Relaxed structures from a DFT study of interstitial H in amorphous In-Zn oxide (In:Zn = 2:1)

They can include metastable forms and reference structures, such as a clean host or a free molecule. Learned potentials proposed many of the starting structures, and made any amorphous part.

A periodic cell (HIn48O96Zn24, charge +1), relaxed in r2SCAN:
169
Lattice="12.9793 0 0 0 12.9793 0 0 0 12.9793" pbc="T T T"
O 10.596 5.165 0.051
In 7.423 1.608 0.255
Zn 10.362 3.256 0.403
O 2.24 6.95 0.547
In 4.309 7.617 0.456
In 10.423 8.614 0.491
In 12.571 11.012 0.46
O 0.382 1.703 0.564
O 4.862 5.613 0.567
O 10.907 12.478 0.588
Zn 7.616 6.756 0.821
Zn 7.166 9.947 0.809
O 9.031 10.382 0.789
O 5.34 1.374 0.922
In 2.749 4.878 0.947
O 12.135 7.196 0.856
O 8.508 3.204 0.955
O 6.318 8.204 1.009
O 3.99 9.63 1.099
Zn 1.94 0.512 1.306
O 7.716 0.133 1.732
In 5.638 12.324 1.729
O 9.287 7.344 1.781
O 11.544 9.778 1.835
Zn 0.816 7.254 1.914
O 0.774 11.968 1.94
In 0.384 3.206 1.991
In 2.306 10.448 2.026
O 3.48 12.332 2.146
O 11.288 3.704 2.152
In 10.871 5.877 2.172
In 9.642 12.035 2.251
O 1.06 5.21 2.535
O 7.207 5.76 2.497
O 2.187 2.017 2.569
Zn 8.2 4.044 2.646
O 3.873 4.095 2.63
O 6.458 10.58 2.668
In 4.296 2.069 2.77
In 5.211 5.596 2.831
O 3.951 7.277 2.908
In 5.096 9.05 2.895
O 1.193 8.854 3.035
O 9.699 1.054 3.42
Zn 12.849 12.716 3.516
O 5.496 0.5 3.61
O 12.777 1.772 3.595
O 11.982 7.015 3.634
In 12.052 9.22 3.716
O 9.491 5.28 3.825
O 11.284 11.648 3.821
In 7.57 0.932 3.859
In 8.314 7.106 3.851
In 10.929 2.586 4
O 7.383 3.023 4.046
O 3.548 10.17 3.993
O 8.479 11.815 4.02
Zn 3.402 12.333 4.091
Zn 2.609 8.173 4.286
O 6.465 8.2 4.308
In 0.386 5.671 4.501
In 7.47 10.138 4.564
O 9.18 8.869 4.673
In 1.504 2.032 4.806
O 1.36 12.844 4.814
O 3.664 2.157 4.868
O 5.433 5.056 4.89
O 11.838 4.236 5.011
In 10.023 12.535 5.276
O 1.619 4.2 5.412
Zn 7.266 4.317 5.444
In 3.708 4.146 5.667
O 1.359 7.182 5.684
O 3.921 8.184 5.84
O 12.036 9.39 5.76
O 10.771 1.451 5.926
In 10.221 5.157 5.863
O 7.693 6.256 5.852
O 8.032 0.648 6.004
In 5.606 6.925 5.971
O 3.61 12.299 6.024
In 4.088 10.25 6.138
O 6.286 10.641 6.233
Zn 4.304 1.175 6.403
In 10.126 9.146 6.552
Zn 0.447 8.596 6.79
O 9.572 11.195 6.805
In 1.504 12.126 6.781
O 8.741 3.963 6.853
O 10.245 6.993 6.854
O 0.854 2.107 6.977
Zn 2.776 7.057 7.048
O 4.109 5.672 7.107
O 1.868 10.045 7.055
Zn 6.907 12.505 7.089
In 9.152 1.953 7.236
Zn 0.669 4.159 7.223
Zn 12.131 1.278 7.297
O 3.621 2.874 7.379
Zn 8.133 7.064 7.585
O 12.596 12.391 7.705
O 5.41 0.6 7.828
O 11.799 4.526 7.818
O 6.096 7.606 7.909
O 8.559 8.965 8.227
In 6.481 9.689 8.232
H 11.753 10.349 8.227
O 4.414 10.366 8.287
O 12.808 7.661 8.535
In 11.155 6.348 8.62
O 2.339 12.9 8.628
O 10.832 1.809 8.683
In 2.163 2.028 8.709
O 6.25 3.906 8.71
O 1.834 4.843 8.711
O 11.072 9.835 8.7
In 4.094 4.395 8.842
Zn 8.085 4.41 8.807
O 7.169 11.592 8.838
O 8.051 1.375 8.902
O 2.84 7.77 8.902
In 9.262 11.153 8.88
In 2.478 9.837 9.127
In 4.31 12.331 9.184
O 8.925 6.304 9.256
In 6.096 1.952 9.405
Zn 1.294 6.53 9.448
In 12.58 12.255 9.743
In 11.666 3.4 9.755
In 4.797 7.55 9.801
O 0.638 10.38 9.89
O 3.858 2.44 9.979
O 0.558 2.341 10.089
O 9.326 3.707 10.151
O 10.472 12.403 10.157
O 6.337 8.848 10.291
In 12.216 8.904 10.348
In 9.468 1.461 10.417
In 8.326 8.319 10.409
O 11.617 5.389 10.468
O 4.613 5.623 10.454
O 5.499 0.263 10.658
O 3.382 11.072 10.69
O 8.528 10.431 10.797
Zn 6.952 11.905 11.032
O 0.579 7.414 11.126
In 9.446 5.489 11.325
O 9.971 7.672 11.489
O 3.803 8.431 11.539
O 6.338 2.752 11.631
O 0.07 12.481 11.717
O 8.337 0.29 11.801
O 10.944 2.272 11.756
Zn 1.962 11.843 11.753
In 1.496 2.54 11.944
In 5.822 4.744 11.889
In 4.422 1.646 11.992
O 7.514 6.005 12.009
O 11.384 9.962 11.981
Zn 4.515 10.236 12.099
In 9.748 11.521 12.062
Zn 1.875 8.419 12.186
In 12.557 5.877 12.299
O 2.616 0.621 12.352
Zn 11.931 0.877 12.626
O 3.321 3.373 12.584
O 6.044 11.236 12.743
O 0.801 4.339 12.929
O 1.496 10.182 12.933

A periodic cell (HIn48O96Zn24, charge +1), relaxed in HSE06:
169
Lattice="12.9793 0 0 0 12.9793 0 0 0 12.9793" pbc="T T T"
O 10.587 5.154 0.064
In 7.394 1.612 0.265
Zn 10.352 3.248 0.42
In 4.326 7.6 0.446
O 0.363 1.702 0.55
O 4.854 5.605 0.548
In 10.409 8.622 0.513
In 12.563 11.009 0.461
O 2.266 6.931 0.558
O 10.903 12.468 0.583
Zn 7.599 6.751 0.806
Zn 7.158 9.964 0.821
O 9.031 10.396 0.8
O 5.315 1.353 0.9
In 2.755 4.863 0.93
O 12.13 7.179 0.856
O 8.498 3.176 0.967
O 6.312 8.211 1.008
O 3.967 9.598 1.096
Zn 1.94 0.498 1.274
O 7.718 0.144 1.743
O 9.275 7.34 1.773
O 11.561 9.76 1.841
In 5.638 12.349 1.758
Zn 0.824 7.206 1.91
O 0.777 11.954 1.939
In 0.384 3.192 1.99
In 2.293 10.43 2.002
O 11.296 3.702 2.174
In 10.864 5.875 2.163
O 3.482 12.309 2.162
In 9.649 12.071 2.26
O 7.173 5.751 2.483
O 2.181 1.992 2.552
Zn 8.188 4.046 2.641
O 3.888 4.071 2.581
O 1.062 5.184 2.56
O 6.416 10.584 2.669
In 4.27 2.054 2.766
In 5.189 5.582 2.825
O 3.956 7.262 2.918
In 5.071 9.041 2.88
O 1.198 8.83 3.023
O 9.711 1.07 3.43
Zn 12.854 12.723 3.514
O 5.535 0.568 3.59
O 12.795 1.793 3.617
O 11.99 6.99 3.628
In 12.095 9.165 3.693
O 9.476 5.322 3.79
In 8.267 7.105 3.801
O 11.273 11.681 3.809
In 7.597 0.952 3.861
In 10.948 2.581 4.026
O 3.523 10.138 3.99
O 8.484 11.817 4.024
O 7.455 3.029 4.082
Zn 3.281 12.297 4.087
Zn 2.611 8.159 4.296
O 6.441 8.199 4.286
In 0.369 5.646 4.512
In 7.436 10.151 4.513
O 9.116 8.866 4.613
In 1.497 2.037 4.836
O 1.349 12.848 4.844
O 3.637 2.162 4.869
O 5.412 5.048 4.876
O 11.782 4.26 5.04
In 10.029 12.529 5.282
O 1.617 4.2 5.416
Zn 7.245 4.319 5.459
In 3.701 4.139 5.681
O 1.348 7.166 5.698
O 11.999 9.339 5.74
In 10.147 5.201 5.812
O 7.698 6.257 5.828
O 10.79 1.427 5.943
In 5.605 6.926 5.946
O 3.921 8.182 5.854
O 8.079 0.634 6.01
O 3.612 12.272 5.997
In 4.106 10.241 6.118
O 6.297 10.628 6.203
Zn 4.276 1.16 6.402
In 10.059 9.116 6.437
O 10.242 6.998 6.843
Zn 0.446 8.6 6.779
O 9.704 11.164 6.828
In 1.526 12.13 6.81
O 8.754 3.969 6.858
O 0.867 2.12 6.999
O 4.153 5.665 7.091
Zn 2.785 7.016 7.058
O 1.853 10.051 7.075
Zn 6.901 12.516 7.059
In 9.176 1.963 7.236
Zn 12.141 1.282 7.348
Zn 0.695 4.165 7.261
O 3.615 2.88 7.383
Zn 8.125 7.06 7.591
O 5.425 0.611 7.808
O 12.664 12.425 7.753
O 11.845 4.542 7.88
O 6.133 7.622 7.86
O 8.629 8.993 8.21
In 6.505 9.685 8.199
H 11.675 10.216 8.155
O 4.445 10.37 8.255
In 11.142 6.343 8.618
O 12.742 7.718 8.574
O 2.44 12.922 8.579
O 10.822 1.849 8.696
In 2.177 2.011 8.724
O 6.251 3.905 8.711
O 1.892 4.949 8.651
In 4.106 4.4 8.831
Zn 8.094 4.39 8.821
O 7.179 11.584 8.784
O 8.054 1.432 8.901
O 2.875 7.785 8.902
In 9.243 11.171 8.876
O 11.196 10.11 8.987
In 2.536 9.841 9.111
In 4.362 12.32 9.165
O 8.944 6.328 9.254
In 6.09 1.959 9.393
Zn 1.303 6.569 9.461
In 12.419 12.022 9.73
In 11.663 3.422 9.776
In 4.818 7.549 9.802
O 3.874 2.452 9.967
O 0.764 10.343 10.004
O 0.61 2.483 10.085
O 9.323 3.733 10.181
O 6.372 8.822 10.232
O 10.382 12.456 10.181
In 9.451 1.492 10.428
O 4.646 5.626 10.429
In 8.361 8.358 10.389
In 12.305 8.893 10.413
O 11.591 5.418 10.49
O 5.509 0.272 10.638
O 3.427 11.079 10.671
O 8.505 10.461 10.799
Zn 6.948 11.936 11.086
O 0.606 7.378 11.156
In 9.435 5.506 11.344
O 3.837 8.422 11.544
O 6.308 2.748 11.642
O 9.888 7.673 11.562
Zn 1.915 11.821 11.655
O 0.014 12.436 11.661
O 8.323 0.321 11.822
O 10.94 2.278 11.757
In 5.811 4.73 11.88
In 4.4 1.635 11.974
In 1.483 2.545 11.954
O 7.501 5.947 12.026
O 11.379 9.944 11.99
Zn 4.493 10.252 12.125
In 9.724 11.532 12.075
Zn 1.907 8.409 12.207
O 2.588 0.608 12.311
In 12.541 5.853 12.314
Zn 11.937 0.856 12.573
O 3.303 3.358 12.571
O 6.028 11.248 12.771
O 1.484 10.175 12.936
O 0.802 4.342 12.952

A periodic cell (In48O96Zn24), relaxed in r2SCAN:
168
Lattice="12.9793 0 0 0 12.9793 0 0 0 12.9793" pbc="T T T"
O 10.587 5.17 0.063
In 7.402 1.642 0.264
Zn 10.363 3.251 0.399
In 12.568 11.044 0.413
O 0.346 1.702 0.497
O 2.222 6.981 0.55
In 4.287 7.65 0.458
In 10.414 8.65 0.511
O 4.84 5.644 0.584
O 10.917 12.521 0.562
Zn 7.612 6.786 0.84
O 12.12 7.216 0.848
Zn 7.157 9.981 0.82
O 9.022 10.419 0.825
O 5.318 1.385 0.908
O 8.506 3.227 0.961
In 2.733 4.902 0.975
O 6.309 8.232 1.012
O 3.991 9.658 1.106
Zn 1.927 0.525 1.244
O 7.722 0.166 1.739
O 9.287 7.378 1.805
O 11.557 9.816 1.833
In 5.645 12.352 1.756
Zn 0.793 7.293 1.912
O 0.768 11.999 1.911
In 0.361 3.196 1.952
In 2.293 10.473 1.997
O 3.478 12.367 2.149
O 11.275 3.715 2.154
In 10.874 5.898 2.174
In 9.672 12.073 2.251
O 2.168 2.037 2.509
O 1.052 5.21 2.521
O 7.223 5.785 2.517
In 4.266 2.074 2.749
O 3.879 4.114 2.651
Zn 8.229 4.083 2.651
O 6.464 10.608 2.695
In 5.223 5.619 2.831
O 3.961 7.3 2.91
In 5.107 9.075 2.904
O 1.193 8.889 3.027
O 9.733 1.057 3.411
Zn 12.857 12.739 3.495
O 5.526 0.57 3.601
O 12.777 1.791 3.584
O 12.017 7.045 3.606
In 12.046 9.26 3.719
O 9.524 5.33 3.847
O 11.307 11.662 3.836
In 7.601 0.955 3.857
In 8.351 7.149 3.885
In 10.93 2.607 4.009
O 3.538 10.181 3.986
O 8.508 11.836 4.022
O 7.516 3.047 4.088
Zn 3.328 12.342 4.08
Zn 2.604 8.208 4.284
O 6.489 8.224 4.308
In 0.407 5.695 4.487
In 7.518 10.155 4.588
In 1.482 2.066 4.811
O 9.22 8.895 4.763
O 1.369 12.869 4.797
O 3.635 2.154 4.851
O 5.46 5.053 4.881
O 11.86 4.26 5.004
In 10.048 12.549 5.296
O 1.635 4.228 5.399
Zn 7.298 4.352 5.455
In 3.724 4.147 5.644
O 1.366 7.211 5.676
O 3.933 8.197 5.832
O 12.079 9.421 5.753
O 10.781 1.482 5.929
In 10.261 5.184 5.89
O 7.699 6.283 5.856
O 8.048 0.667 5.999
In 5.617 6.937 5.966
O 3.621 12.303 5.994
In 4.109 10.263 6.12
O 6.301 10.654 6.231
Zn 4.294 1.176 6.39
In 10.234 9.235 6.669
Zn 0.46 8.635 6.817
O 9.547 11.237 6.833
In 1.518 12.138 6.773
O 8.761 4.006 6.873
O 10.249 7.038 6.87
O 0.845 2.16 6.972
Zn 2.777 7.047 7.034
O 4.129 5.679 7.076
O 1.889 10.062 7.06
Zn 6.942 12.524 7.099
In 9.149 1.985 7.229
Zn 0.671 4.193 7.224
Zn 12.131 1.314 7.34
O 3.62 2.885 7.365
Zn 8.16 7.102 7.575
O 12.639 12.459 7.654
O 5.43 0.625 7.803
O 11.787 4.559 7.806
O 6.105 7.613 7.904
In 6.482 9.69 8.225
O 8.563 8.984 8.251
O 4.431 10.371 8.267
O 12.799 7.662 8.51
O 1.855 4.929 8.647
In 11.137 6.366 8.633
O 2.421 12.928 8.566
O 10.801 1.858 8.677
In 2.155 2.022 8.698
O 6.234 3.94 8.692
In 4.078 4.42 8.822
Zn 8.068 4.445 8.812
O 7.146 11.598 8.844
O 8.025 1.418 8.885
O 2.866 7.767 8.886
O 11.075 9.992 8.914
In 9.233 11.12 8.928
In 2.524 9.83 9.121
In 4.355 12.335 9.159
O 8.913 6.331 9.269
In 6.076 1.988 9.39
Zn 1.29 6.571 9.442
In 12.308 11.813 9.57
In 11.648 3.421 9.764
In 4.801 7.553 9.81
O 3.846 2.475 9.973
O 0.735 10.259 10.007
O 0.597 2.515 10.065
O 9.283 3.733 10.169
O 10.354 12.466 10.175
O 6.332 8.848 10.287
In 12.155 8.868 10.331
In 9.428 1.491 10.414
In 8.326 8.35 10.426
O 11.581 5.409 10.475
O 4.592 5.629 10.456
O 5.5 0.293 10.648
O 3.403 11.111 10.672
O 8.443 10.456 10.875
O 0.554 7.403 11.122
Zn 6.93 11.93 11.068
In 9.412 5.502 11.348
O 9.923 7.672 11.544
O 3.784 8.458 11.536
O 12.951 12.411 11.525
O 6.314 2.774 11.633
Zn 1.859 11.866 11.577
O 10.935 2.303 11.733
O 8.302 0.335 11.82
In 1.504 2.586 11.925
In 5.781 4.753 11.909
In 4.4 1.648 11.977
O 7.482 6 12.045
O 11.351 9.969 11.996
Zn 4.466 10.287 12.123
In 9.717 11.553 12.081
Zn 1.841 8.449 12.161
O 2.571 0.629 12.286
In 12.539 5.885 12.301
Zn 11.969 0.848 12.44
O 3.329 3.397 12.604
O 6.014 11.269 12.774
O 0.795 4.358 12.935
O 1.496 10.209 12.923

A periodic cell (HIn48O96Zn24, charge -1), relaxed in r2SCAN:
169
Lattice="12.9793 0 0 0 12.9793 0 0 0 12.9793" pbc="T T T"
O 10.548 5.164 0.074
In 7.388 1.611 0.225
O 0.334 1.729 0.434
Zn 10.353 3.24 0.381
In 12.556 10.992 0.356
In 4.244 7.65 0.531
In 10.333 8.656 0.549
O 10.942 12.489 0.524
O 4.708 5.636 0.673
O 2.156 7.02 0.651
Zn 7.674 6.815 0.765
O 12.065 7.245 0.776
Zn 7.135 9.958 0.819
O 8.994 10.443 0.817
O 5.299 1.349 0.887
O 8.527 3.122 1.005
O 6.299 8.204 1.046
In 2.673 4.9 1.076
O 4.01 9.679 1.125
Zn 1.891 0.536 1.201
O 7.753 0.153 1.712
O 11.527 9.836 1.816
In 5.687 12.365 1.801
In 0.282 3.153 1.945
Zn 0.68 7.408 1.924
O 9.301 7.407 1.946
O 0.759 12.012 1.86
In 2.308 10.509 1.967
O 11.21 3.725 2.172
In 10.874 5.93 2.188
In 9.704 12.012 2.221
O 3.506 12.426 2.196
O 2.132 2.047 2.451
O 1.023 5.091 2.513
O 7.277 5.752 2.529
Zn 8.31 4.12 2.62
In 4.22 2.035 2.716
O 6.477 10.617 2.719
O 3.883 4.106 2.78
In 5.274 5.605 2.834
O 3.995 7.289 2.946
In 5.137 9.073 2.929
O 1.193 8.998 3.026
O 9.871 0.916 3.362
Zn 12.835 12.774 3.445
O 12.182 7.086 3.485
O 5.666 0.731 3.576
O 12.712 1.807 3.595
In 12.062 9.365 3.725
In 7.734 0.973 3.812
In 8.397 7.166 3.931
O 11.384 11.585 3.87
In 10.804 2.645 4.021
O 9.646 5.448 3.963
O 3.546 10.181 3.981
O 8.553 11.806 4.001
Zn 3.204 12.328 4.093
O 8.217 3.043 4.218
Zn 2.619 8.22 4.251
O 6.525 8.221 4.319
In 0.44 5.667 4.457
In 7.558 10.151 4.624
In 1.425 2.088 4.812
O 3.577 2.068 4.813
O 9.257 8.909 4.831
O 1.33 12.877 4.785
O 5.615 4.922 4.867
O 11.906 4.244 5.029
In 10.093 12.526 5.277
O 1.678 4.223 5.386
Zn 7.467 4.372 5.439
In 3.78 4.089 5.537
O 1.436 7.194 5.598
O 3.991 8.187 5.81
O 12.099 9.372 5.758
O 10.746 1.492 5.914
O 7.722 6.311 5.903
O 8.037 0.665 5.968
In 10.37 5.188 6.018
In 5.66 6.897 5.972
O 3.599 12.29 5.981
In 4.125 10.255 6.098
O 6.304 10.652 6.227
Zn 4.283 1.153 6.372
In 10.274 9.246 6.722
Zn 0.526 8.603 6.755
O 9.504 11.239 6.797
In 1.51 12.127 6.761
O 0.822 2.194 6.964
O 8.807 4.048 6.963
O 4.144 5.638 6.969
Zn 2.826 7.041 6.99
O 10.247 7.042 7.013
O 1.921 10.059 7.02
Zn 6.951 12.517 7.082
In 9.11 1.999 7.202
Zn 0.688 4.224 7.207
Zn 12.107 1.36 7.311
O 3.619 2.859 7.312
Zn 8.185 7.083 7.646
O 12.63 12.506 7.596
O 5.42 0.601 7.783
O 11.818 4.646 7.828
O 6.101 7.597 7.928
In 6.476 9.677 8.224
O 4.43 10.37 8.237
O 8.57 8.994 8.285
O 0.022 7.662 8.415
O 6.207 3.871 8.621
O 1.903 4.888 8.63
O 2.394 12.932 8.555
O 10.785 1.889 8.655
In 2.141 2.036 8.675
In 4.1 4.397 8.745
In 11.252 6.468 8.751
O 11.142 10.114 8.792
O 7.147 11.587 8.825
O 8.015 1.369 8.854
Zn 8 4.469 8.863
O 2.951 7.738 8.855
In 9.24 11.137 8.902
In 2.542 9.78 9.085
In 4.327 12.313 9.122
In 6.071 1.947 9.383
O 8.662 6.333 9.443
Zn 1.388 6.55 9.427
In 12.311 11.853 9.511
In 11.62 3.419 9.777
In 4.841 7.508 9.852
O 3.811 2.45 9.97
O 0.769 10.298 9.963
O 0.59 2.516 10.064
H 10.73 7.765 10.064
O 9.223 3.701 10.191
In 12.213 8.897 10.217
O 10.36 12.484 10.161
O 6.279 8.904 10.303
In 9.405 1.488 10.395
O 4.549 5.572 10.425
In 8.293 8.363 10.433
O 11.527 5.345 10.526
O 5.478 0.228 10.614
O 3.411 11.066 10.652
O 8.463 10.46 10.839
Zn 6.925 11.889 11.042
O 0.597 7.363 11.079
In 9.211 5.433 11.442
Zn 1.85 11.819 11.525
O 12.944 12.374 11.492
O 6.264 2.673 11.595
O 3.783 8.402 11.577
O 10.917 2.279 11.725
O 8.289 0.305 11.789
In 1.551 2.633 11.899
In 4.388 1.549 11.95
In 5.503 4.59 11.997
O 11.304 9.879 11.957
O 9.14 7.576 12.122
Zn 4.506 10.236 12.086
In 9.721 11.544 12.055
Zn 1.828 8.4 12.17
O 2.538 0.616 12.259
O 7.292 5.597 12.26
In 12.521 5.879 12.281
Zn 11.978 0.828 12.391
O 3.42 3.419 12.624
O 6.016 11.254 12.77
O 0.829 4.378 12.899
O 1.494 10.188 12.899

A periodic cell (HIn48O96Zn24, charge -1), relaxed in HSE06:
169
Lattice="12.9793 0 0 0 12.9793 0 0 0 12.9793" pbc="T T T"
O 10.553 5.151 0.062
In 7.385 1.618 0.246
Zn 10.357 3.238 0.399
In 12.551 10.981 0.385
O 0.362 1.726 0.456
In 4.277 7.65 0.491
O 10.932 12.486 0.547
O 4.747 5.652 0.617
O 2.201 6.993 0.596
In 10.347 8.641 0.575
Zn 7.673 6.806 0.775
O 12.075 7.189 0.81
Zn 7.162 9.971 0.816
O 9.025 10.457 0.846
O 5.3 1.346 0.892
O 8.535 3.112 1.019
In 2.719 4.903 1.003
O 6.315 8.217 1.013
O 4.002 9.652 1.108
Zn 1.925 0.51 1.217
O 7.713 0.172 1.742
O 11.571 9.78 1.833
In 5.651 12.339 1.758
In 0.368 3.171 1.94
Zn 0.734 7.3 1.899
O 0.762 11.979 1.87
O 9.322 7.372 1.963
In 2.3 10.465 1.958
O 3.479 12.338 2.132
O 11.298 3.721 2.164
In 10.855 5.878 2.189
In 9.658 12.115 2.239
O 2.183 2.016 2.478
O 1.085 5.13 2.52
O 7.238 5.784 2.526
O 3.925 4.091 2.637
Zn 8.191 4.071 2.638
In 4.267 2.063 2.742
O 6.471 10.607 2.696
In 5.245 5.613 2.824
O 3.997 7.301 2.914
In 5.14 9.066 2.898
O 1.208 8.916 3.003
O 9.725 1.097 3.42
O 12.121 7.015 3.529
Zn 12.871 12.743 3.467
O 5.532 0.578 3.577
O 12.794 1.812 3.591
In 12.092 9.225 3.691
O 11.289 11.716 3.805
In 7.598 0.974 3.85
O 9.552 5.303 3.941
In 8.361 7.116 3.926
In 10.947 2.632 4.018
O 3.566 10.169 3.977
O 8.503 11.847 4.01
O 7.465 3.05 4.085
Zn 3.309 12.322 4.059
Zn 2.646 8.206 4.25
O 6.512 8.229 4.306
In 0.45 5.66 4.465
In 7.544 10.149 4.584
In 1.492 2.075 4.819
O 3.629 2.156 4.841
O 9.201 8.873 4.826
O 1.372 12.882 4.792
O 5.458 5.076 4.877
O 11.889 4.271 5.034
In 10.034 12.572 5.273
O 1.671 4.224 5.398
Zn 7.337 4.37 5.45
In 3.752 4.139 5.644
O 1.433 7.195 5.599
O 12.073 9.365 5.705
O 3.977 8.211 5.828
O 10.763 1.498 5.926
O 7.692 6.29 5.898
O 8.051 0.685 5.992
In 10.322 5.171 6.001
In 5.641 6.944 5.974
O 3.629 12.298 5.967
In 4.146 10.27 6.095
O 6.322 10.649 6.216
Zn 4.285 1.168 6.393
Zn 0.514 8.632 6.739
In 10.246 9.243 6.673
O 9.557 11.247 6.798
In 1.545 12.145 6.759
O 8.775 4.008 6.902
O 0.845 2.19 6.967
O 10.244 7.022 6.989
Zn 2.823 7.06 7.006
O 1.92 10.082 7.023
O 4.147 5.667 7.07
Zn 6.956 12.517 7.088
In 9.137 1.993 7.237
Zn 0.681 4.212 7.234
Zn 12.127 1.342 7.323
O 3.62 2.87 7.352
Zn 8.179 7.09 7.64
O 12.696 12.514 7.651
O 5.438 0.606 7.796
O 11.8 4.636 7.83
O 6.108 7.639 7.905
In 6.496 9.697 8.222
O 4.445 10.394 8.233
O 8.59 9.001 8.273
O 0.028 7.667 8.398
O 2.445 12.96 8.527
O 10.801 1.884 8.669
In 2.144 2.04 8.694
O 6.208 3.865 8.659
O 1.896 4.89 8.656
In 11.281 6.47 8.718
In 4.097 4.395 8.8
O 11.16 10.117 8.813
O 7.191 11.587 8.819
O 8.034 1.404 8.889
Zn 8.009 4.452 8.872
O 2.949 7.775 8.87
In 9.269 11.121 8.903
In 2.547 9.81 9.074
In 4.341 12.326 9.132
In 6.079 1.944 9.393
O 8.643 6.335 9.436
Zn 1.391 6.57 9.432
In 12.317 11.838 9.535
In 11.613 3.425 9.786
In 4.846 7.528 9.826
O 3.823 2.449 9.972
H 10.737 7.754 10.027
O 0.774 10.283 9.966
O 0.595 2.529 10.071
O 9.262 3.711 10.188
In 12.213 8.893 10.226
O 10.364 12.472 10.175
O 6.306 8.89 10.275
In 9.428 1.477 10.416
O 4.6 5.602 10.427
In 8.309 8.367 10.429
O 11.548 5.356 10.511
O 5.486 0.243 10.618
O 3.408 11.079 10.641
O 8.481 10.461 10.843
O 0.579 7.366 11.087
Zn 6.951 11.914 11.055
In 9.251 5.454 11.421
Zn 1.85 11.816 11.548
O 12.937 12.36 11.511
O 6.262 2.686 11.62
O 3.803 8.412 11.557
O 10.928 2.267 11.734
O 8.306 0.318 11.819
In 1.539 2.619 11.906
In 4.389 1.576 11.957
In 5.575 4.621 11.972
O 11.315 9.867 11.985
O 9.189 7.594 12.101
Zn 4.497 10.245 12.084
In 9.739 11.524 12.07
Zn 1.845 8.399 12.154
O 2.551 0.622 12.254
O 7.354 5.6 12.252
In 12.518 5.867 12.282
Zn 11.99 0.822 12.428
O 3.391 3.417 12.579
O 6.02 11.255 12.765
O 0.828 4.374 12.911
O 1.484 10.18 12.904
